Relaxed surfaces of NSSc2 (R-3m)

Miller indices refer to the conventional cell with roughly a = 3.4 Å, c = 17.4 Å. A slab's termination, or an adsorbate's site, needn't be the most stable one. Unless it was free, the lattice is the bulk crystal's, which may come from another functional.

A (10-14) slab (3 N, 3 S and 6 Sc atoms), relaxed in r2SCAN:
12
Lattice="3.3738 0 0 0 6.9948 0 0 0 20.0519" pbc="T T F"
S 1.687 1.806 7.316
Sc 0 3.864 7.623
N 1.687 5.31 7.734
Sc 0 6.85 7.842
N 0 0 10.026
Sc 1.687 1.517 10.042
S 0 3.497 10.026
Sc 1.687 5.478 10.01
Sc 0 0.145 12.21
N 1.687 1.685 12.318
Sc 0 3.131 12.429
S 1.687 5.189 12.736

A (10-14) slab with H added as an adsorbate (1 H, 6 N, 6 S and 12 Sc atoms), relaxed in r2SCAN with the first 14 atoms held:
25
Lattice="6.7475 0 0 0 6.9948 0 0 0 20.0519" pbc="T T F"
S 1.687 1.806 6.066
S 5.061 1.806 6.066
Sc 0 3.864 6.373
Sc 3.374 3.864 6.373
N 1.687 5.31 6.484
N 5.061 5.31 6.484
Sc 0 6.85 6.592
Sc 3.374 6.85 6.592
N 0 0 8.776
N 3.374 0 8.776
S 0 3.497 8.776
S 3.374 3.497 8.776
Sc 1.687 5.478 8.76
Sc 5.061 5.478 8.76
Sc 1.665 1.514 8.789
Sc 5.083 1.514 8.789
Sc 3.374 0.145 10.944
N 1.802 1.684 10.941
N 4.946 1.684 10.941
Sc 0 0.189 11.118
Sc 3.374 3.137 11.158
Sc 0 3.02 11.334
S 1.671 5.182 11.48
S 5.077 5.182 11.48
H 0 1.56 12.673

A (10-14) slab with Cl added as an adsorbate (1 Cl, 6 N, 6 S and 12 Sc atoms), relaxed in r2SCAN with the first 14 atoms held:
25
Lattice="6.7475 0 0 0 6.9948 0 0 0 20.0519" pbc="T T F"
S 1.687 1.806 6.066
S 5.061 1.806 6.066
Sc 0 3.864 6.373
Sc 3.374 3.864 6.373
N 1.687 5.31 6.484
N 5.061 5.31 6.484
Sc 0 6.85 6.592
Sc 3.374 6.85 6.592
N 0 0 8.776
N 3.374 0 8.776
S 0 3.497 8.776
S 3.374 3.497 8.776
Sc 1.687 5.478 8.76
Sc 5.061 5.478 8.76
Sc 1.669 1.517 8.786
Sc 5.079 1.517 8.786
Sc 3.374 0.145 10.95
N 1.777 1.677 10.933
N 4.97 1.677 10.933
Sc 0 0.179 11.104
Sc 3.374 3.126 11.173
Sc 0 3.076 11.353
S 1.678 5.184 11.456
S 5.07 5.184 11.456
Cl 0.001 1.668 13.41
